Relaxed structures from a DFT study of an O vacancy near the interface of orthorhombic Hf0.5Zr0.5O2(100) on amorphous SiO2

They can include metastable forms and reference structures, such as a clean host or a free molecule. Learned potentials proposed many of the starting structures, and made any amorphous part.

A periodic cell (Hf25O173Si37Zr25), relaxed in r2SCAN:
260
Lattice="11.3069 0 0 0.0483 11.343 0 0 0 25.8547" pbc="T T T"
O 2.979 5.963 0.026
O 9.701 7.882 0.045
O 11.188 10.167 0.048
O 6.711 1.392 0.145
O 4.982 7.681 0.211
O 9.207 2.129 0.325
O 5.249 4.228 0.275
O 0.441 6.782 0.274
O 7.29 8.851 0.317
O 2.424 10.902 0.345
Zr 2.318 1.777 0.97
Zr 9.271 4.084 1.03
Hf 1.243 5.058 1.024
Hf 3.588 9.289 1.012
Zr 6.838 10.837 1.138
Zr 11.308 8.534 1.237
Zr 4.674 5.852 1.26
Hf 10.333 0.548 1.39
Hf 5.798 2.75 1.397
Hf 8.226 7.363 1.413
O 4.164 1.625 1.814
O 11.013 3.833 1.91
O 6.58 6.234 1.882
O 1.906 8.466 1.856
O 8.703 10.731 1.912
O 7.59 3.361 2.299
O 5.34 10.067 2.33
O 0.828 1.05 2.424
O 2.02 3.305 2.519
O 3.045 5.535 2.482
O 8.888 5.591 2.627
O 4.179 7.848 2.632
O 9.893 7.912 2.583
O 6.435 1.023 2.736
O 10.979 10.218 2.689
O 0.674 6.235 2.928
O 9.731 1.7 3.031
O 5.191 4.129 2.956
O 2.985 10.733 3.007
O 7.507 8.544 3.056
Zr 4.564 0.471 3.625
Zr 7.042 5.126 3.634
Zr 2.422 7.339 3.611
Zr 0.239 2.815 3.651
Zr 9.219 9.665 3.756
Hf 5.659 8.576 3.926
Hf 7.919 1.796 3.999
Hf 3.385 4.066 3.988
Hf 10.287 6.307 4.04
Hf 1.216 10.859 3.962
O 3.515 1.987 4.48
O 10.347 4.246 4.532
O 5.801 6.522 4.475
O 1.229 8.787 4.476
O 8.088 11.121 4.556
O 0.491 1.245 5.024
O 7.281 3.535 5
O 5.063 10.317 5.013
O 2.752 5.79 5.053
O 9.567 8.06 5.092
O 8.444 5.811 5.234
O 3.919 8.076 5.243
O 6.164 1.287 5.343
O 1.659 3.529 5.254
O 10.698 10.362 5.283
O 9.17 2.013 5.726
O 4.671 4.242 5.7
O 0.198 6.519 5.724
O 6.958 8.815 5.682
O 2.475 11.071 5.692
Zr 2.305 1.778 6.295
Zr 9.093 4.071 6.298
Zr 4.566 6.336 6.265
Zr 0.062 8.621 6.288
Zr 6.839 10.885 6.301
Hf 10.343 0.622 6.617
Hf 8.104 7.418 6.602
Hf 3.642 9.666 6.606
Hf 5.828 2.873 6.655
Hf 1.348 5.118 6.658
O 6.41 6.225 7.107
O 1.92 8.556 7.121
O 4.123 1.735 7.199
O 10.933 3.977 7.173
O 8.666 10.834 7.185
O 0.805 1.123 7.599
O 7.597 3.427 7.699
O 3.122 5.655 7.669
O 9.879 7.949 7.656
O 5.384 10.23 7.666
O 11.023 10.212 7.836
O 8.765 5.681 7.851
O 4.268 7.974 7.858
O 6.51 1.152 7.995
O 1.976 3.385 7.958
O 0.739 6.259 8.346
O 7.498 8.558 8.333
O 9.743 1.759 8.416
O 5.215 3.95 8.424
O 3.045 10.821 8.367
Zr 6.922 5.22 8.917
Zr 2.494 7.426 8.88
Zr 9.201 9.737 8.901
Zr 4.73 0.637 8.983
Zr 0.16 2.886 8.965
Hf 10.196 6.424 9.187
Hf 1.205 10.828 9.151
Hf 5.683 8.706 9.296
Hf 7.912 1.93 9.358
Hf 3.408 4.033 9.364
O 1.198 8.769 9.645
O 5.677 6.61 9.684
O 10.294 4.362 9.826
O 3.511 1.969 10.004
O 8.272 11.285 9.977
O 0.609 1.214 10.121
O 9.595 8.159 10.244
O 2.714 5.823 10.26
O 5.134 10.462 10.274
O 7.284 3.706 10.413
O 8.392 5.988 10.405
O 10.698 10.385 10.367
O 3.876 8.207 10.545
O 6.172 1.459 10.655
O 1.586 3.546 10.655
O 7.013 8.962 10.942
O 11.3 6.554 11.025
O 9.153 2.218 11.146
O 4.648 4.301 11.064
O 2.244 10.841 11.128
Zr 2.158 1.556 11.54
Zr 9.024 4.292 11.501
Zr 4.438 6.41 11.461
Zr 0.133 8.676 11.453
Hf 9.989 0.425 11.67
Zr 6.732 10.967 11.705
Hf 8.231 7.576 11.842
Hf 1.215 5.275 11.873
Hf 5.886 3.051 12.137
O 6.373 6.406 12.158
O 1.828 8.233 12.295
Hf 3.349 9.518 12.318
O 10.847 4.009 12.526
O 0.25 1.497 12.626
O 8.464 11.125 12.604
O 2.991 5.819 12.855
O 9.881 8.214 12.892
O 10.991 10.351 12.939
O 3.458 0.989 12.985
O 8.767 5.832 12.994
O 5.162 10.394 13.113
O 6.071 1.278 13.172
O 7.433 3.833 13.242
O 4.601 7.767 13.191
O 1.864 3.281 13.312
Si 0.246 2.885 13.435
O 7.281 8.321 13.534
O 4.505 3.426 13.593
Si 6.097 7.272 13.574
Si 4.778 0.506 13.812
O 0.78 5.869 13.795
Si 10.336 9.318 14.018
Si 7.8 5.183 14.15
O 2.693 9.877 14.178
Si 2.259 6.138 14.346
Si 3.141 3.514 14.418
O 6.476 6.053 14.62
O 0.294 8.74 14.828
O 10.951 2.692 14.873
O 9.206 9.683 15.113
O 2.871 4.899 15.2
O 2.519 7.461 15.213
Si 1.862 8.95 15.194
O 4.731 0.655 15.44
O 2.846 2.353 15.512
O 8.696 5.016 15.478
O 0.353 0.327 15.97
Si 11.035 1.791 16.216
Si 4.091 1.825 16.399
O 9.469 7.423 16.42
O 5.067 3.134 16.521
Si 9.194 9.021 16.608
O 9.507 1.566 16.69
Si 9.405 5.832 16.699
O 1.775 9.585 16.704
O 10.813 5.095 17.026
Si 0.54 10.536 17.149
O 0.539 2.696 17.283
O 7.499 3.098 17.35
O 7.764 9.275 17.378
O 10.441 9.727 17.391
Si 6.028 3.613 17.731
O 3.684 1.417 17.923
Si 8.706 2.223 17.93
O 6.07 5.208 18.044
Si 11.099 3.889 18.089
O 8.624 5.618 18.078
O 0.795 0.055 18.491
O 9.758 3.188 18.71
O 8.083 1.047 18.829
Si 7.292 5.881 18.91
Si 7.067 9.01 18.85
O 5.529 2.844 19.061
O 7.251 7.453 19.155
O 5.467 9.199 19.195
O 0.712 4.408 19.284
Si 4.257 1.904 19.387
O 1.354 6.963 19.693
O 7.852 9.969 19.885
O 0.625 9.433 20.045
Si 0.347 11.005 19.982
Si 8.471 0.082 20.063
O 10.1 11.288 20.15
O 4.762 0.621 20.207
O 7.407 5.165 20.337
O 3.282 2.698 20.432
Si 1.167 5.495 20.356
O 3.135 8.781 20.503
Si 1.59 8.293 20.595
Si 4.748 8.883 20.64
O 2.588 5.122 20.992
O 1.045 0.488 21.136
O 5.034 4.454 21.22
O 5.322 7.528 21.325
O 7.977 0.768 21.414
Si 3.547 3.944 21.476
Si 6.571 4.665 21.613
O 0.135 5.599 21.605
O 5.132 10.008 21.748
Si 4.728 0.232 21.788
O 7.228 3.272 22.028
O 1.032 8.004 22.096
O 3.283 0.438 22.424
Si 7.252 1.733 22.46
Si 1.707 0.667 22.586
O 5.756 1.137 22.646
O 6.562 5.778 22.797
Si 0.445 6.654 22.805
Si 5.558 7.053 22.86
O 3.38 3.685 23.079
O 1.406 2.136 23.205
O 4.146 6.731 23.561
O 10.415 6.744 23.7
O 1.206 10.908 23.658
O 8.12 1.756 23.806
O 1.657 6.227 23.772
O 6.283 8.203 23.764
Si 2.524 2.85 24.182
Si 2.878 6.95 24.57
O 3.314 1.728 25.016
O 2.715 8.464 25.119
Si 8.235 1.086 25.264
Si 10.23 6.375 25.283
Si 5.955 8.691 25.251
Si 1.092 11.041 25.251
O 1.892 3.56 25.573
O 10.77 4.785 25.556
O 5.271 10.136 25.553
O 0.493 1.16 25.759
O 8.653 5.779 25.84

A periodic cell (Hf25O173Si37Zr25, charge +2), relaxed in r2SCAN:
260
Lattice="11.3069 0 0 0.0483 11.343 0 0 0 25.8547" pbc="T T T"
O 3.009 5.955 0.023
O 6.613 1.387 0.087
O 9.203 2.31 0.141
O 5 7.677 0.15
O 9.752 7.961 0.112
O 7.301 8.856 0.159
O 11.314 10.132 0.23
O 5.358 4.331 0.274
O 0.485 6.866 0.259
O 2.518 10.925 0.32
O 8.648 11.268 0.469
Hf 1.249 5.078 0.944
Hf 3.554 9.214 0.866
Zr 2.362 1.777 1.005
Zr 9.273 4.187 1.035
Zr 6.644 10.701 1.176
Hf 10.425 0.611 1.349
Zr 4.662 5.892 1.3
Hf 5.807 2.81 1.362
Hf 8.191 7.44 1.359
Zr 11.272 8.464 1.446
O 4.193 1.735 1.875
O 11.019 3.948 1.926
O 1.909 8.657 1.894
O 6.545 6.45 1.979
O 7.556 3.409 2.273
O 5.076 10.118 2.266
O 0.809 1.067 2.44
O 2.01 3.308 2.52
O 2.942 5.58 2.467
O 8.845 5.621 2.615
O 4.167 7.824 2.578
O 6.491 0.954 2.679
O 9.678 7.958 2.701
O 7.427 9.198 2.691
O 10.586 10.352 2.702
O 0.582 6.519 2.845
O 9.676 1.779 2.894
O 5.163 4.257 2.914
O 2.898 10.983 3.138
Zr 0.23 2.853 3.643
Zr 2.41 7.403 3.612
Zr 4.531 0.565 3.659
Zr 7.027 5.187 3.661
Hf 5.621 8.651 3.859
Hf 7.915 1.875 3.967
Hf 3.364 4.125 3.992
Zr 9.086 9.594 4.024
Hf 1.123 10.904 4
Hf 10.272 6.315 4.065
O 1.163 8.847 4.438
O 3.548 2.095 4.53
O 10.349 4.286 4.513
O 5.872 6.671 4.49
O 8.161 11.265 4.535
O 0.437 1.291 5.023
O 7.265 3.591 4.981
O 2.76 5.86 5.035
O 5.112 10.349 4.976
O 1.64 3.583 5.237
O 8.437 5.841 5.231
O 9.624 8.025 5.181
O 3.926 8.165 5.177
O 6.153 1.349 5.302
O 7.215 8.924 5.414
O 10.68 10.365 5.352
O 9.176 2.077 5.689
O 4.699 4.343 5.666
O 0.236 6.54 5.693
O 2.426 11.121 5.711
Zr 2.29 1.831 6.314
Zr 9.091 4.1 6.318
Zr 4.557 6.409 6.267
Zr 6.846 10.98 6.285
Zr 0.082 8.637 6.355
Hf 10.321 0.676 6.642
Hf 5.809 2.936 6.648
Hf 8.104 7.441 6.642
Hf 3.631 9.737 6.606
Hf 1.353 5.159 6.679
O 6.402 6.294 7.1
O 1.949 8.586 7.098
O 4.116 1.78 7.187
O 10.931 4.029 7.173
O 8.66 10.876 7.173
O 0.797 1.167 7.602
O 5.4 10.277 7.605
O 7.584 3.476 7.677
O 3.133 5.707 7.658
O 9.881 7.977 7.682
O 4.277 8.026 7.824
O 1.979 3.427 7.95
O 8.754 5.727 7.854
O 11.014 10.253 7.867
O 6.515 1.201 7.957
O 7.472 8.624 8.249
O 0.742 6.316 8.332
O 9.733 1.812 8.394
O 5.21 3.986 8.407
O 3.052 10.852 8.361
Zr 6.92 5.244 8.937
Zr 2.513 7.465 8.898
Zr 9.2 9.773 8.924
Zr 4.743 0.682 8.978
Zr 0.168 2.918 8.982
Hf 10.204 6.446 9.214
Hf 1.212 10.86 9.175
Hf 5.685 8.735 9.294
Hf 7.912 1.958 9.368
Hf 3.412 4.058 9.385
O 1.196 8.797 9.634
O 5.684 6.645 9.671
O 10.299 4.387 9.83
O 3.514 1.994 9.995
O 8.259 11.314 9.952
O 0.61 1.249 10.124
O 9.592 8.188 10.243
O 5.151 10.493 10.236
O 2.719 5.855 10.254
O 7.294 3.732 10.404
O 8.399 6.005 10.416
O 10.698 10.416 10.392
O 3.886 8.239 10.524
O 6.169 1.486 10.632
O 1.596 3.575 10.648
O 7.035 8.979 10.897
O 11.306 6.578 11.027
O 9.155 2.231 11.146
O 4.659 4.33 11.055
O 2.238 10.861 11.133
Zr 9.03 4.309 11.526
Zr 4.44 6.441 11.467
Zr 0.135 8.7 11.471
Zr 2.17 1.577 11.553
Hf 10.005 0.445 11.711
Zr 6.734 10.985 11.695
Hf 1.222 5.3 11.889
Hf 8.237 7.593 11.856
Hf 5.891 3.074 12.15
O 6.373 6.426 12.156
O 1.84 8.242 12.278
Hf 3.345 9.544 12.353
O 10.862 4.017 12.534
O 0.272 1.511 12.633
O 8.459 11.132 12.592
O 3.009 5.831 12.855
O 9.899 8.209 12.894
O 3.473 0.988 12.978
O 8.773 5.845 13.015
O 10.975 10.355 12.98
O 5.177 10.408 13.099
O 6.083 1.29 13.152
O 7.441 3.852 13.237
O 4.606 7.794 13.183
O 1.896 3.292 13.296
Si 0.278 2.901 13.446
O 7.276 8.354 13.51
O 4.524 3.434 13.596
Si 6.101 7.293 13.576
Si 4.798 0.518 13.813
O 0.802 5.875 13.804
Si 10.347 9.289 14.054
Si 7.809 5.191 14.178
O 2.696 9.884 14.196
Si 3.16 3.513 14.428
Si 2.284 6.138 14.358
O 6.49 6.082 14.623
O 0.325 8.716 14.829
O 11.037 2.691 14.895
O 2.892 4.897 15.205
O 2.561 7.462 15.212
Si 1.884 8.94 15.219
O 9.21 9.574 15.163
O 4.754 0.663 15.434
O 2.866 2.346 15.509
O 8.68 4.973 15.511
O 0.366 0.269 15.982
Si 11.074 1.747 16.211
Si 4.094 1.808 16.419
O 9.562 7.312 16.469
O 9.521 1.563 16.605
O 5.062 3.114 16.598
Si 9.246 8.899 16.658
O 1.8 9.554 16.731
Si 9.422 5.729 16.759
O 10.814 4.959 17.068
Si 0.554 10.492 17.176
O 0.576 2.596 17.321
O 7.503 3.005 17.402
O 10.472 9.659 17.418
O 7.827 9.066 17.463
Si 6.043 3.514 17.827
O 3.655 1.355 17.92
Si 8.73 2.11 17.9
Si 11.113 3.764 18.139
O 8.642 5.518 18.141
O 6.102 5.088 18.231
O 0.785 0.004 18.527
O 8.169 0.837 18.703
O 9.774 3.039 18.739
Si 7.142 8.833 18.937
O 5.554 2.662 19.113
Si 7.363 5.726 19.071
O 5.528 9.023 19.176
O 0.717 4.28 19.344
Si 4.23 1.782 19.401
O 7.355 7.3 19.378
O 1.339 6.853 19.678
O 7.867 9.868 19.95
O 0.624 9.335 20.03
Si 0.354 10.912 20.01
Si 8.545 11.328 20.029
O 4.651 0.46 20.207
O 10.115 11.191 20.242
Si 1.204 5.394 20.37
O 3.145 8.676 20.405
O 3.284 2.603 20.457
O 7.512 4.91 20.462
Si 1.607 8.195 20.545
Si 4.75 8.736 20.585
O 2.664 5.059 20.962
O 1.087 0.364 21.171
O 7.955 0.836 21.269
O 5.124 4.237 21.306
O 5.277 7.36 21.274
Si 3.584 3.854 21.476
O 0.185 5.513 21.639
O 5.115 9.847 21.718
Si 4.703 0.067 21.78
Si 6.644 4.48 21.756
O 1.122 7.922 22.081
O 7.267 3.147 22.433
O 3.303 0.28 22.522
Si 7.265 1.533 22.511
Si 1.727 0.543 22.623
O 5.762 0.956 22.622
O 6.583 5.695 22.838
Si 0.471 6.613 22.794
Si 5.554 6.943 22.807
O 3.351 3.653 23.084
O 1.448 2.011 23.26
O 4.153 6.631 23.538
O 10.444 6.814 23.693
O 6.249 8.159 23.657
O 1.181 10.81 23.71
O 8.144 1.104 23.825
O 1.641 6.14 23.803
Si 2.532 2.813 24.191
Si 2.89 6.879 24.518
O 2.732 8.412 25.033
O 3.397 1.797 25.097
Si 5.953 8.66 25.131
Si 10.269 6.477 25.276
Si 1.135 10.984 25.294
Si 8.145 1.24 25.404
O 5.289 10.125 25.494
O 1.849 3.541 25.565
O 10.764 4.875 25.559
O 0.524 1.133 25.762
O 8.658 5.889 25.838

A periodic cell (Hf25O173Si37Zr25), relaxed in r2SCAN:
260
Lattice="11.3069 0 0 0.0483 11.343 0 0 0 25.8547" pbc="T T T"
O 3.012 5.915 0.02
O 6.482 1.234 0.127
O 9.776 7.941 0.111
O 0.524 6.831 0.214
O 5.085 7.645 0.199
O 7.357 8.936 0.224
O 11.294 10.055 0.228
O 8.756 0.314 0.251
O 5.327 4.26 0.286
O 2.463 10.938 0.348
Hf 3.671 9.32 0.923
Zr 2.324 1.774 0.984
Zr 9.185 4.225 0.98
Hf 1.217 5.043 0.965
Zr 4.699 5.865 1.278
Hf 5.845 2.749 1.367
Hf 8.222 7.448 1.389
Zr 0.054 8.395 1.423
Zr 7.085 10.713 1.408
Hf 10.38 0.35 1.514
O 4.162 1.747 1.87
O 10.965 3.831 1.856
O 6.598 6.323 1.931
O 1.98 8.571 1.891
O 5.276 10.159 2.309
O 7.597 3.387 2.35
O 0.874 1.05 2.487
O 1.991 3.363 2.489
O 3.024 5.589 2.493
O 8.865 5.641 2.622
O 4.232 7.868 2.609
O 6.512 1.028 2.737
O 9.78 7.934 2.663
O 0.619 6.429 2.839
O 10.965 10.204 2.814
O 9.704 1.69 2.928
O 5.196 4.2 2.946
O 7.417 8.895 2.874
O 2.994 10.834 3.1
Zr 4.579 0.535 3.615
Zr 0.231 2.835 3.597
Zr 2.468 7.401 3.593
Zr 7.039 5.167 3.65
Zr 9.187 9.697 3.846
Hf 5.631 8.662 3.912
Hf 7.941 1.868 4.003
Hf 3.384 4.11 3.977
Hf 1.241 10.903 4.032
Hf 10.273 6.328 4.055
O 3.52 2.047 4.502
O 10.342 4.267 4.505
O 5.855 6.62 4.491
O 1.256 8.817 4.508
O 8.119 11.21 4.564
O 0.475 1.298 5.043
O 7.286 3.586 5.03
O 5.081 10.372 5.025
O 2.772 5.842 5.05
O 9.598 8.053 5.129
O 1.654 3.585 5.231
O 8.455 5.84 5.243
O 3.933 8.136 5.232
O 6.174 1.341 5.336
O 10.716 10.383 5.351
O 7.067 8.892 5.594
O 9.197 2.056 5.717
O 4.691 4.303 5.689
O 0.222 6.532 5.708
O 2.469 11.123 5.754
Zr 2.311 1.844 6.296
Zr 9.11 4.103 6.306
Zr 4.581 6.384 6.26
Zr 0.085 8.639 6.309
Zr 6.857 10.947 6.3
Hf 10.362 0.663 6.637
Hf 8.119 7.459 6.61
Hf 3.655 9.717 6.622
Hf 5.838 2.923 6.654
Hf 1.372 5.156 6.654
O 6.422 6.276 7.114
O 1.943 8.595 7.141
O 4.135 1.779 7.204
O 10.953 4.015 7.172
O 8.676 10.883 7.203
O 0.825 1.162 7.614
O 7.614 3.465 7.704
O 3.144 5.698 7.672
O 9.892 7.983 7.674
O 5.409 10.267 7.656
O 2 3.425 7.945
O 8.778 5.72 7.857
O 4.289 8.015 7.859
O 11.034 10.246 7.871
O 6.527 1.196 7.992
O 0.755 6.303 8.343
O 7.505 8.604 8.316
O 9.758 1.803 8.423
O 5.233 3.995 8.422
O 3.072 10.844 8.396
Zr 6.941 5.254 8.921
Zr 2.514 7.465 8.888
Zr 9.218 9.774 8.913
Zr 4.75 0.676 8.98
Zr 0.184 2.921 8.967
Hf 10.214 6.455 9.195
Hf 1.223 10.857 9.166
Hf 5.702 8.74 9.301
Hf 7.931 1.963 9.365
Hf 3.427 4.073 9.362
O 5.699 6.646 9.694
O 1.214 8.797 9.664
O 10.306 4.391 9.827
O 3.533 2.006 10.003
O 8.289 11.318 9.992
O 0.633 1.247 10.124
O 2.736 5.859 10.264
O 9.606 8.191 10.253
O 5.168 10.498 10.264
O 7.302 3.736 10.414
O 8.41 6.014 10.417
O 10.715 10.419 10.395
O 1.599 3.586 10.633
O 3.895 8.243 10.561
O 6.188 1.49 10.656
O 7.034 8.985 10.945
O 11.318 6.584 11.026
O 4.662 4.331 11.065
O 2.258 10.864 11.149
O 9.167 2.243 11.161
Zr 2.183 1.586 11.531
Zr 9.045 4.317 11.51
Zr 4.461 6.443 11.468
Zr 0.141 8.705 11.467
Hf 9.997 0.45 11.7
Zr 6.744 10.993 11.707
Hf 1.242 5.311 11.87
Hf 8.245 7.595 11.853
Hf 5.906 3.076 12.132
O 6.392 6.417 12.173
O 1.833 8.256 12.316
Hf 3.35 9.539 12.349
O 10.877 4.035 12.518
O 0.278 1.52 12.629
O 8.467 11.15 12.623
O 3.012 5.858 12.858
O 9.903 8.214 12.899
O 3.475 1.021 12.983
O 8.789 5.845 13.018
O 10.976 10.369 12.981
O 5.169 10.417 13.112
O 6.083 1.301 13.174
O 7.455 3.844 13.236
O 4.624 7.785 13.211
O 1.916 3.325 13.258
Si 0.302 2.92 13.414
O 7.296 8.338 13.538
O 4.549 3.465 13.603
Si 6.118 7.282 13.591
Si 4.789 0.53 13.812
O 0.801 5.892 13.796
Si 10.339 9.305 14.044
Si 7.822 5.18 14.166
O 2.699 9.898 14.213
Si 3.17 3.551 14.396
Si 2.276 6.169 14.352
O 6.51 6.068 14.639
O 11.1 2.745 14.882
O 0.306 8.746 14.852
O 9.19 9.582 15.146
O 2.894 4.924 15.194
O 2.531 7.483 15.236
Si 1.869 8.972 15.232
O 4.718 0.664 15.438
O 2.847 2.382 15.471
O 8.698 4.948 15.499
O 0.335 0.294 15.975
Si 11.09 1.794 16.185
Si 4.047 1.821 16.394
O 9.521 1.661 16.533
O 9.52 7.311 16.475
O 5.05 3.093 16.607
Si 9.205 8.902 16.633
O 1.76 9.596 16.749
Si 9.405 5.722 16.751
O 10.807 4.983 17.093
Si 0.494 10.521 17.177
O 0.586 2.624 17.315
O 7.771 9.075 17.414
O 10.422 9.664 17.406
O 7.476 2.948 17.464
O 3.54 1.396 17.88
Si 8.757 2.093 17.882
Si 6.01 3.451 17.86
Si 11.113 3.774 18.147
O 8.598 5.472 18.109
O 6.058 5.025 18.259
O 0.632 0.074 18.524
O 8.307 0.739 18.617
O 9.781 3.026 18.739
Si 7.092 8.819 18.888
Si 7.329 5.703 19.048
O 5.501 2.563 19.117
O 5.486 8.997 19.164
O 7.317 7.283 19.291
Si 4.117 1.76 19.374
O 0.708 4.285 19.359
O 1.327 6.858 19.666
O 0.717 9.369 19.929
O 7.822 9.836 19.908
Si 0.309 10.912 20.02
Si 8.527 11.279 20.002
O 4.393 0.37 20.12
Si 1.205 5.407 20.377
O 10.065 11.062 20.357
O 3.248 2.627 20.452
O 7.503 4.953 20.463
Si 1.609 8.2 20.533
O 3.168 8.613 20.463
Si 4.771 8.727 20.616
O 2.675 5.085 20.941
O 7.832 0.861 21.128
O 1.02 0.381 21.176
O 5.111 4.266 21.285
O 5.361 7.398 21.332
Si 3.576 3.872 21.476
Si 4.575 0.069 21.709
O 0.205 5.528 21.651
O 5.136 9.89 21.693
Si 6.628 4.518 21.753
O 1.032 7.981 22.036
O 5.588 1.118 22.393
Si 7.139 1.56 22.377
O 7.259 3.165 22.355
O 3.209 0.197 22.517
Si 1.649 0.536 22.644
Si 0.478 6.651 22.797
O 6.591 5.697 22.863
Si 5.605 6.984 22.883
O 3.321 3.655 23.07
O 1.402 2.029 23.228
O 4.189 6.675 23.575
O 7.894 1.029 23.699
O 10.446 6.816 23.682
O 6.332 8.165 23.736
O 1.094 10.83 23.737
O 1.692 6.231 23.758
Si 2.493 2.808 24.176
Si 2.921 6.915 24.573
O 3.33 1.752 25.047
O 2.784 8.429 25.112
Si 7.929 1.419 25.244
Si 5.981 8.712 25.205
Si 10.265 6.475 25.268
Si 1.07 10.992 25.333
O 1.818 3.531 25.539
O 5.197 10.082 25.479
O 8.479 2.882 25.561
O 10.755 4.881 25.559
O 0.425 1.103 25.832
O 8.646 5.925 25.805
